Relaxed crystal structures

SrZn7O8 (P3m1), relaxed in HSE06:
{"group": "P3m1", "cell": {"a": 6.681, "c": 5.323}, "sites": [["Sr", "1a", 0, 0, 0], ["Zn", "1b", "1/3", "2/3", 0.4909], ["Zn", "3d", 0.5006, 0.4994, 0.9904], ["Zn", "3d", 0.8267, 0.1733, 0.4989], ["O", "1a", 0, 0, 0.4511], ["O", "1b", "1/3", "2/3", 0.8725], ["O", "3d", 0.4984, 0.5016, 0.368], ["O", "3d", 0.8136, 0.1864, 0.8632]]}

CaCd7O8 (P-6m2), relaxed in HSE06:
{"group": "P-6m2", "cell": {"a": 7.743, "c": 4.758}, "sites": [["Ca", "1a", 0, 0, 0], ["Cd", "1d", "1/3", "2/3", 0.5], ["Cd", "3j", 0.5005, 0.4995, 0], ["Cd", "3k", 0.8321, 0.1679, 0.5], ["O", "1b", 0, 0, 0.5], ["O", "1c", "1/3", "2/3", 0], ["O", "3j", 0.8314, 0.1686, 0], ["O", "3k", 0.4997, 0.5003, 0.5]]}

BaZn7O8 (P3m1), relaxed in HSE06:
{"group": "P3m1", "cell": {"a": 6.706, "c": 5.423}, "sites": [["Ba", "1a", 0, 0, 0], ["Zn", "1b", "1/3", "2/3", 0.4749], ["Zn", "3d", 0.5008, 0.4992, 0.9753], ["Zn", "3d", 0.8255, 0.1745, 0.488], ["O", "1a", 0, 0, 0.4634], ["O", "1b", "1/3", "2/3", 0.8544], ["O", "3d", 0.4984, 0.5016, 0.3486], ["O", "3d", 0.8084, 0.1916, 0.8422]]}
